Relaxed structures from a DFT study of Al(C2H5)2Cl adsorbed on Al-terminated Al3Ta(110)

They can include metastable forms and reference structures, such as a clean host or a free molecule. Learned potentials proposed many of the starting structures, and made any amorphous part.

A slab (Al67C4ClH10Ta18), relaxed in rev-vdW-DF2 with the first 48 atoms held:
100
Lattice="10.8783 0 0 -2.7196 12.8247 0 0 0 27.5" pbc="T T F"
Al 1.36 2.138 6
Al 4.079 2.138 6
Al 6.799 2.138 6
Al 9.518 2.138 6
Al -1.36 6.412 6
Al 1.36 6.412 6
Al 4.079 6.412 6
Al 6.799 6.412 6
Al -1.36 10.687 6
Al 1.36 10.687 6
Al 4.079 10.687 6
Al 6.799 10.687 6
Al 0 0 7.36
Ta 2.72 0 7.36
Al 5.439 0 7.36
Ta 8.159 0 7.36
Ta 0 4.275 7.36
Al 2.72 4.275 7.36
Ta 5.439 4.275 7.36
Al 8.159 4.275 7.36
Al 0 8.55 7.36
Ta 2.72 8.55 7.36
Al 5.439 8.55 7.36
Ta 8.159 8.55 7.36
Al 1.36 2.138 8.72
Al 4.079 2.138 8.72
Al 6.799 2.138 8.72
Al 9.518 2.138 8.72
Al -1.36 6.412 8.72
Al 1.36 6.412 8.72
Al 4.079 6.412 8.72
Al 6.799 6.412 8.72
Al -1.36 10.687 8.72
Al 1.36 10.687 8.72
Al 4.079 10.687 8.72
Al 6.799 10.687 8.72
Ta 0 0 10.079
Al 2.72 0 10.079
Ta 5.439 0 10.079
Al 8.159 0 10.079
Al 0 4.275 10.079
Ta 2.72 4.275 10.079
Al 5.439 4.275 10.079
Ta 8.159 4.275 10.079
Ta 0 8.55 10.079
Al 2.72 8.55 10.079
Ta 5.439 8.55 10.079
Al 8.159 8.55 10.079
Al 1.366 2.137 11.396
Al 4.08 2.142 11.429
Al 6.798 2.14 11.393
Al 9.523 2.134 11.412
Al -1.355 6.416 11.401
Al 1.367 6.419 11.395
Al 6.796 6.407 11.377
Al -1.362 10.692 11.411
Al 1.359 10.691 11.416
Al 4.079 10.68 11.418
Al 6.797 10.686 11.411
Al 4.081 6.409 11.485
Ta 2.71 0.016 12.786
Ta 0.013 4.277 12.775
Ta 5.47 4.269 12.83
Ta 2.705 8.541 12.777
Ta 8.158 8.553 12.78
Ta 5.438 12.815 12.789
Al 5.429 0.002 13.032
Al 2.739 4.299 13.013
Al 8.197 4.272 12.957
Al 5.42 8.522 13.024
Al -0.007 8.572 12.993
Al 8.151 12.813 12.996
Al 1.329 2.127 14.011
Al 6.841 2.11 13.995
Al -1.344 6.419 14.033
Al 1.332 6.433 14.008
Al 6.849 6.435 13.966
Al 6.796 10.679 14.049
Al 4.034 2.11 14.144
Al 9.528 2.134 14.054
Al -1.355 10.701 14.052
Al 1.359 10.685 14.056
Al 4.066 10.671 14.056
Al 4.045 6.464 14.336
Al 5.537 4.271 15.536
H 8.715 4.466 16.295
C 4.083 6.513 16.398
Cl 3.956 2.724 16.45
H 4.954 8.515 16.503
H 3.052 6.859 16.6
H 6.13 7.224 16.773
H 8.085 6.003 16.925
H 4.134 5.567 16.972
C 5.086 7.523 16.967
C 8.108 4.914 17.1
C 6.702 4.309 17.152
H 6.777 3.238 17.422
H 6.115 4.766 17.968
H 8.658 4.755 18.043
H 4.983 7.65 18.057

A slab (Al67C4ClH10Ta18), relaxed in rev-vdW-DF2 with the first 48 atoms held:
100
Lattice="10.8783 0 0 -2.7196 12.8247 0 0 0 27.5" pbc="T T F"
Al 1.36 2.138 6
Al 4.079 2.138 6
Al 6.799 2.138 6
Al 9.518 2.138 6
Al -1.36 6.412 6
Al 1.36 6.412 6
Al 4.079 6.412 6
Al 6.799 6.412 6
Al -1.36 10.687 6
Al 1.36 10.687 6
Al 4.079 10.687 6
Al 6.799 10.687 6
Al 0 0 7.36
Ta 2.72 0 7.36
Al 5.439 0 7.36
Ta 8.159 0 7.36
Ta 0 4.275 7.36
Al 2.72 4.275 7.36
Ta 5.439 4.275 7.36
Al 8.159 4.275 7.36
Al 0 8.55 7.36
Ta 2.72 8.55 7.36
Al 5.439 8.55 7.36
Ta 8.159 8.55 7.36
Al 1.36 2.138 8.72
Al 4.079 2.138 8.72
Al 6.799 2.138 8.72
Al 9.518 2.138 8.72
Al -1.36 6.412 8.72
Al 1.36 6.412 8.72
Al 4.079 6.412 8.72
Al 6.799 6.412 8.72
Al -1.36 10.687 8.72
Al 1.36 10.687 8.72
Al 4.079 10.687 8.72
Al 6.799 10.687 8.72
Ta 0 0 10.079
Al 2.72 0 10.079
Ta 5.439 0 10.079
Al 8.159 0 10.079
Al 0 4.275 10.079
Ta 2.72 4.275 10.079
Al 5.439 4.275 10.079
Ta 8.159 4.275 10.079
Ta 0 8.55 10.079
Al 2.72 8.55 10.079
Ta 5.439 8.55 10.079
Al 8.159 8.55 10.079
Al 1.361 2.14 11.429
Al 4.074 2.135 11.399
Al 6.796 2.133 11.41
Al 9.52 2.139 11.389
Al -1.358 6.409 11.375
Al 4.074 6.418 11.392
Al 6.796 6.415 11.409
Al -1.358 10.692 11.419
Al 1.362 10.683 11.416
Al 4.081 10.685 11.414
Al 6.801 10.691 11.412
Al 1.358 6.408 11.468
Ta 2.727 0.015 12.791
Ta -0.021 4.272 12.816
Ta 5.43 4.273 12.777
Ta 2.732 8.537 12.788
Ta 8.161 8.555 12.784
Ta 5.442 12.822 12.789
Al 0.009 0.014 13.033
Al 2.708 4.287 12.997
Al 8.129 4.274 12.965
Al 0.014 8.534 13.041
Al 5.449 8.565 12.992
Al 2.727 12.813 12.998
Al 4.106 2.127 14.017
Al 6.793 2.137 14.049
Al 9.485 2.135 13.991
Al 4.112 6.432 14
Al 6.79 6.414 14.045
Al 9.471 6.431 13.962
Al 1.389 2.126 14.145
Al -1.35 10.696 14.058
Al 1.36 10.688 14.055
Al 4.073 10.673 14.051
Al 6.804 10.692 14.053
Al 1.395 6.431 14.27
Al 0.066 4.449 15.567
C 1.403 6.263 16.396
Cl 1.388 2.694 16.479
H 2.499 6.385 16.478
H 0.997 8.41 16.46
H 8.733 3.869 16.643
H 8.996 5.592 16.795
C 9.5 4.616 16.93
H -0.408 7.415 16.87
C 0.686 7.489 16.981
H 1.246 5.407 17.086
H 0.903 7.624 18.053
C 9.882 4.431 18.404
H -0.552 3.442 18.584
H -0.263 5.183 18.737
H 9.008 4.524 19.069

A slab (Al67C4ClH10Ta18), relaxed in rev-vdW-DF2 with the first 48 atoms held:
100
Lattice="10.8783 0 0 -2.7196 12.8247 0 0 0 27.5" pbc="T T F"
Al 1.36 2.138 6
Al 4.079 2.138 6
Al 6.799 2.138 6
Al 9.518 2.138 6
Al -1.36 6.412 6
Al 1.36 6.412 6
Al 4.079 6.412 6
Al 6.799 6.412 6
Al -1.36 10.687 6
Al 1.36 10.687 6
Al 4.079 10.687 6
Al 6.799 10.687 6
Al 0 0 7.36
Ta 2.72 0 7.36
Al 5.439 0 7.36
Ta 8.159 0 7.36
Ta 0 4.275 7.36
Al 2.72 4.275 7.36
Ta 5.439 4.275 7.36
Al 8.159 4.275 7.36
Al 0 8.55 7.36
Ta 2.72 8.55 7.36
Al 5.439 8.55 7.36
Ta 8.159 8.55 7.36
Al 1.36 2.138 8.72
Al 4.079 2.138 8.72
Al 6.799 2.138 8.72
Al 9.518 2.138 8.72
Al -1.36 6.412 8.72
Al 1.36 6.412 8.72
Al 4.079 6.412 8.72
Al 6.799 6.412 8.72
Al -1.36 10.687 8.72
Al 1.36 10.687 8.72
Al 4.079 10.687 8.72
Al 6.799 10.687 8.72
Ta 0 0 10.079
Al 2.72 0 10.079
Ta 5.439 0 10.079
Al 8.159 0 10.079
Al 0 4.275 10.079
Ta 2.72 4.275 10.079
Al 5.439 4.275 10.079
Ta 8.159 4.275 10.079
Ta 0 8.55 10.079
Al 2.72 8.55 10.079
Ta 5.439 8.55 10.079
Al 8.159 8.55 10.079
Al 1.362 2.135 11.391
Al 4.078 2.142 11.429
Al 6.797 2.139 11.397
Al 9.52 2.134 11.414
Al -1.356 6.416 11.402
Al 1.366 6.418 11.406
Al 4.081 6.409 11.448
Al 6.797 6.408 11.38
Al -1.361 10.691 11.412
Al 1.36 10.691 11.417
Al 4.078 10.682 11.419
Al 6.797 10.686 11.413
Ta 2.71 0.02 12.787
Ta 0.009 4.275 12.775
Ta 5.456 4.274 12.823
Ta 2.713 8.539 12.791
Ta 8.16 8.554 12.783
Ta 5.434 12.82 12.792
Al 5.431 0.012 13.039
Al 2.727 4.276 12.986
Al 8.186 4.27 12.967
Al 5.428 8.53 13.026
Al -0.002 8.567 13
Al 8.148 12.813 12.995
Al 1.324 2.124 14.007
Al 6.824 2.143 14.01
Al -1.34 6.417 14.032
Al 1.341 6.422 14.026
Al 6.851 6.429 13.965
Al 4.048 2.128 14.143
Al 9.517 2.139 14.055
Al -1.352 10.703 14.052
Al 1.358 10.691 14.057
Al 4.071 10.679 14.059
Al 6.798 10.682 14.052
Al 4.056 6.415 14.206
Al 5.249 4.486 15.635
H 4.124 7.368 16.102
H 8.497 4.796 16.253
Cl 3.768 2.749 16.415
C 4.24 6.308 16.428
H 2.127 5.814 16.755
H 6.844 3.066 17.019
H 5.17 6.397 17.024
C 6.582 4.139 17.077
C 7.862 4.976 17.138
H 7.654 6.06 17.174
C 3.049 5.976 17.34
H 3.22 5.055 17.912
H 6.016 4.24 18.024
H 8.477 4.741 18.023
H 2.848 6.786 18.058

A slab (Al67C4ClH10Ta18), relaxed in rev-vdW-DF2 with the first 48 atoms held:
100
Lattice="10.8783 0 0 -2.7196 12.8247 0 0 0 27.5" pbc="T T F"
Al 1.36 2.138 6
Al 4.079 2.138 6
Al 6.799 2.138 6
Al 9.518 2.138 6
Al -1.36 6.412 6
Al 1.36 6.412 6
Al 4.079 6.412 6
Al 6.799 6.412 6
Al -1.36 10.687 6
Al 1.36 10.687 6
Al 4.079 10.687 6
Al 6.799 10.687 6
Al 0 0 7.36
Ta 2.72 0 7.36
Al 5.439 0 7.36
Ta 8.159 0 7.36
Ta 0 4.275 7.36
Al 2.72 4.275 7.36
Ta 5.439 4.275 7.36
Al 8.159 4.275 7.36
Al 0 8.55 7.36
Ta 2.72 8.55 7.36
Al 5.439 8.55 7.36
Ta 8.159 8.55 7.36
Al 1.36 2.138 8.72
Al 4.079 2.138 8.72
Al 6.799 2.138 8.72
Al 9.518 2.138 8.72
Al -1.36 6.412 8.72
Al 1.36 6.412 8.72
Al 4.079 6.412 8.72
Al 6.799 6.412 8.72
Al -1.36 10.687 8.72
Al 1.36 10.687 8.72
Al 4.079 10.687 8.72
Al 6.799 10.687 8.72
Ta 0 0 10.079
Al 2.72 0 10.079
Ta 5.439 0 10.079
Al 8.159 0 10.079
Al 0 4.275 10.079
Ta 2.72 4.275 10.079
Al 5.439 4.275 10.079
Ta 8.159 4.275 10.079
Ta 0 8.55 10.079
Al 2.72 8.55 10.079
Ta 5.439 8.55 10.079
Al 8.159 8.55 10.079
Al 1.362 2.134 11.382
Al 6.793 2.142 11.389
Al 9.515 2.141 11.411
Al -1.358 6.416 11.412
Al 1.361 6.417 11.419
Al 4.081 6.408 11.415
Al 6.8 6.41 11.413
Al -1.359 10.69 11.388
Al 1.36 10.691 11.431
Al 4.074 10.684 11.401
Al 6.795 10.683 11.402
Al 4.077 2.132 11.467
Ta 0.002 4.283 12.784
Ta 5.452 4.261 12.785
Ta 2.726 8.564 12.791
Ta 8.161 8.55 12.787
Ta -0.024 12.823 12.825
Ta 5.429 12.822 12.775
Al 5.426 0.011 12.997
Al 10.846 0.002 12.963
Al 2.733 4.259 13.04
Al 8.169 4.293 12.992
Al 5.444 8.535 12.995
Al 0.009 8.564 13.032
Al 9.51 2.139 14.05
Al 1.309 2.161 13.974
Al 6.836 2.159 13.994
Al -1.393 10.683 13.988
Al 4.103 10.677 14.019
Al 6.787 10.681 14.034
Al -1.357 6.42 14.054
Al 1.369 6.422 14.057
Al 4.08 6.412 14.054
Al 6.792 6.399 14.051
Al 1.389 10.676 14.152
Al 4.119 2.162 14.266
Al 2.777 0.194 15.577
H 7.797 12.4 16.221
C 4.204 2.001 16.38
H 5.308 2.047 16.437
H 3.974 4.172 16.455
Cl 1.358 11.239 16.486
H 2.493 3.294 16.866
H 1.064 1.483 17.028
C 3.589 3.278 16.974
C 1.462 0.452 17.055
H 4 1.162 17.077
H -2.082 11.24 17.128
C -2.427 12.288 17.103
H 2.046 0.387 17.992
H 3.82 3.39 18.046
H 7.814 12.437 17.991

A slab (Al67C4ClH10Ta18), relaxed in rev-vdW-DF2 with the first 48 atoms held:
100
Lattice="10.8783 0 0 -2.7196 12.8247 0 0 0 27.5" pbc="T T F"
Al 1.36 2.138 6
Al 4.079 2.138 6
Al 6.799 2.138 6
Al 9.518 2.138 6
Al -1.36 6.412 6
Al 1.36 6.412 6
Al 4.079 6.412 6
Al 6.799 6.412 6
Al -1.36 10.687 6
Al 1.36 10.687 6
Al 4.079 10.687 6
Al 6.799 10.687 6
Al 0 0 7.36
Ta 2.72 0 7.36
Al 5.439 0 7.36
Ta 8.159 0 7.36
Ta 0 4.275 7.36
Al 2.72 4.275 7.36
Ta 5.439 4.275 7.36
Al 8.159 4.275 7.36
Al 0 8.55 7.36
Ta 2.72 8.55 7.36
Al 5.439 8.55 7.36
Ta 8.159 8.55 7.36
Al 1.36 2.138 8.72
Al 4.079 2.138 8.72
Al 6.799 2.138 8.72
Al 9.518 2.138 8.72
Al -1.36 6.412 8.72
Al 1.36 6.412 8.72
Al 4.079 6.412 8.72
Al 6.799 6.412 8.72
Al -1.36 10.687 8.72
Al 1.36 10.687 8.72
Al 4.079 10.687 8.72
Al 6.799 10.687 8.72
Ta 0 0 10.079
Al 2.72 0 10.079
Ta 5.439 0 10.079
Al 8.159 0 10.079
Al 0 4.275 10.079
Ta 2.72 4.275 10.079
Al 5.439 4.275 10.079
Ta 8.159 4.275 10.079
Ta 0 8.55 10.079
Al 2.72 8.55 10.079
Ta 5.439 8.55 10.079
Al 8.159 8.55 10.079
Al 1.353 2.143 11.389
Al 4.076 2.14 11.409
Al 6.802 2.134 11.376
Al -1.358 6.408 11.417
Al 1.362 6.409 11.413
Al 4.081 6.416 11.412
Al 6.801 6.417 11.418
Al -1.367 10.687 11.401
Al 1.355 10.683 11.409
Al 4.081 10.69 11.388
Al 6.799 10.69 11.43
Al 9.516 2.135 11.483
Ta 2.708 0.001 12.778
Ta 0.015 4.264 12.78
Ta 5.441 4.281 12.781
Ta 2.721 8.545 12.786
Ta 8.165 8.563 12.794
Ta 5.412 12.82 12.813
Al 5.406 0.001 12.954
Al 10.86 0.023 13.009
Al 2.73 4.29 12.994
Al 8.177 4.253 13.032
Al 0.006 8.537 13.001
Al 5.45 8.56 13.032
Al 4.068 2.139 14.045
Al 1.387 2.16 13.999
Al 6.749 2.162 13.964
Al -1.334 10.68 14.019
Al 1.349 10.688 14.049
Al 4.038 10.667 13.985
Al -1.358 6.407 14.058
Al 1.353 6.396 14.05
Al 4.084 6.417 14.054
Al 6.808 6.418 14.057
Al 6.835 10.677 14.148
Al 9.546 2.173 14.321
Al 8.029 0.053 15.528
H 2.934 12.79 16.325
C 9.578 2.117 16.391
Cl 6.812 11.327 16.486
H 0.798 2.716 16.566
H 9.175 3.122 16.623
H 0.531 0.964 16.758
C 6.577 0.199 16.892
H 8.908 1.459 16.983
C 0.108 1.957 16.978
H 6.277 2.379 16.999
H 3.991 12.186 17.601
C 6.371 1.507 17.67
H 0.121 2.084 18.074
H 5.455 1.474 18.282
H 7.209 1.717 18.352
